Relaxed structures: Mo(110) on ZrO2(210) (polar orthorhombic hafnia structure)

The metal film is strained to fit the substrate, and the learned potential PET-MAD placed it. DFT then relaxed the substrate's upper half and the film's two nearest planes, with the rest of the film rigid.

The substrate's slab alone (32 O and 16 Zr atoms), relaxed in r2SCAN+rVV10:
48
Lattice="0 5.0843 0 -11.4129 0 0 0 0 28.7348" pbc="T T F"
O -1.14 0.905 5.537
O -6.975 1.186 5.5
Zr -5.427 0.148 6.143
O -3.834 1.357 6.306
Zr -11.19 2.089 6.309
O -9.582 0.937 6.485
O -3.708 3.948 6.546
O -9.53 3.463 6.623
Zr -7.883 2.297 6.917
O -6.193 3.498 6.891
Zr -2.205 0.109 7.046
O -0.918 3.475 7.254
O -5.745 0.954 7.963
O -0.275 0.999 8.043
Zr -4.341 2.63 7.973
Zr -9.827 4.919 8.22
O -8.247 1.211 8.626
O -2.832 1.285 8.72
O -8.144 3.771 8.846
O -2.765 3.809 9.026
Zr -1.084 2.549 9.271
O -10.61 3.28 9.332
Zr -6.64 0.007 9.559
O -5.507 3.253 9.575
O -10.098 0.754 10.287
Zr -8.906 2.48 10.34
Zr -2.984 0.078 10.595
O -4.902 0.753 10.562
O -1.333 1.314 10.899
O -7.379 1.206 11.067
O -1.276 3.873 11.183
O -7.277 3.732 11.284
Zr -5.676 2.395 11.679
O -3.824 3.588 11.843
O -9.779 3.515 11.924
Zr -11.181 0.106 11.955
O -3.202 0.995 12.627
Zr -1.909 2.693 12.857
O -9.332 0.975 12.969
Zr -7.628 4.842 12.971
O -5.994 0.941 13.276
O -0.407 1.435 13.368
O -5.928 3.501 13.414
O -0.264 3.927 13.601
Zr -4.329 4.671 13.564
Zr -10.09 2.708 13.743
O -2.96 3.502 14.357
O -8.55 3.749 14.394

The strained film alone (36 Mo atoms), relaxed in r2SCAN+rVV10:
36
Lattice="0 5.0843 0 -11.4129 0 0 0 0 28.7348" pbc="T T F"
Mo -4.225 0.264 16.537
Mo -1.688 0.829 16.537
Mo -10.565 1.394 16.537
Mo -8.029 1.959 16.537
Mo -5.493 2.524 16.537
Mo -2.956 3.089 16.537
Mo -0.42 3.654 16.537
Mo -9.297 4.219 16.537
Mo -6.761 4.784 16.537
Mo -8.657 0.551 18.79
Mo -6.121 1.116 18.79
Mo -3.585 1.681 18.79
Mo -1.048 2.246 18.79
Mo -9.925 2.811 18.79
Mo -7.389 3.376 18.79
Mo -4.853 3.941 18.79
Mo -2.316 4.506 18.79
Mo -11.193 5.071 18.79
Mo -4.22 0.268 21.099
Mo -1.683 0.833 21.099
Mo -10.56 1.398 21.099
Mo -8.024 1.963 21.099
Mo -5.488 2.528 21.099
Mo -2.952 3.093 21.099
Mo -0.415 3.658 21.099
Mo -9.292 4.223 21.099
Mo -6.756 4.788 21.099
Mo -8.658 0.551 23.322
Mo -6.122 1.116 23.322
Mo -3.586 1.681 23.322
Mo -1.049 2.245 23.322
Mo -9.926 2.81 23.322
Mo -7.39 3.375 23.322
Mo -4.854 3.94 23.322
Mo -2.317 4.505 23.322
Mo -11.194 5.07 23.322
